Relaxed point defects in Y5Zr3N8 (R-3m)

Each is one defect in a periodic cell, named by the atoms that it adds and removes. Nearby atoms may have rearranged, and its site needn't be the most stable one. Unless it was free, the lattice is the bulk crystal's, which may come from another functional.

One interstitial As atom (AsN32Y20Zr12), relaxed in r2SCAN with the lattice free:
65
Lattice="6.7642 3.9052 -5.5504 -0.031 7.8973 5.5737 6.8232 -3.975 5.5732" pbc="T T T"
Y 8.364 4.87 -2.807
N 4.988 0.99 -1.397
N 8.441 0.988 -1.384
N 3.397 3.816 -1.382
N 6.694 3.924 -1.355
N 8.301 6.9 -1.352
N 11.713 0.96 -1.342
N 10.053 3.835 -1.342
Zr 5.081 2.942 -0.092
Zr 8.359 2.955 -0.076
Zr 6.659 5.938 -0.069
Zr 8.337 8.843 -0.056
Zr 1.89 2.685 -0.048
Zr 11.619 2.822 0.005
Y 10.063 5.883 -0.032
N 3.384 1.885 1.243
N 6.722 2.037 1.227
N 1.859 4.307 1.232
N 5.055 4.904 1.227
N 8.317 4.903 1.243
N 6.662 7.876 1.213
N 10.098 1.945 1.251
N 13.474 1.851 1.348
N 11.705 4.916 1.348
Y 4.96 1.002 2.641
Y 8.494 1.019 2.602
Y 6.702 3.976 2.695
Y 4.986 6.908 2.7
Y 8.362 6.903 2.71
Y 6.67 9.834 2.71
Y 10.044 9.828 2.743
Y 11.824 0.941 2.76
Y 3.379 3.925 2.807
Y 10.092 3.942 2.76
Y 11.733 6.877 2.766
N 11.838 2.95 4.21
N 5.014 3.027 4.167
N 8.337 3.102 4.192
N 13.459 5.808 4.222
N 3.278 5.922 4.189
N 6.685 5.893 4.177
N 10.079 5.904 4.218
As 6.804 0.043 4.338
Y 9.997 1.887 5.545
Zr 6.604 2.363 5.525
Zr 11.805 4.867 5.504
Zr 4.936 5.025 5.508
Zr 8.422 4.998 5.482
Zr 3.331 7.806 5.509
Zr 10.073 7.831 5.498
Y 13.46 7.842 5.541
Y 6.69 7.892 5.491
N 7.996 1.525 6.809
N 3.283 4.031 6.809
N 10.109 3.995 6.801
N 6.659 4.056 6.816
N 11.738 6.821 6.816
N 1.643 6.872 6.81
N 4.937 6.88 6.816
N 8.459 6.872 6.801
Y 6.758 0.017 8.167
Y 6.682 5.864 8.215
Y 10.129 5.886 8.268
Y 8.422 3.034 8.381
N 8.462 4.898 9.741
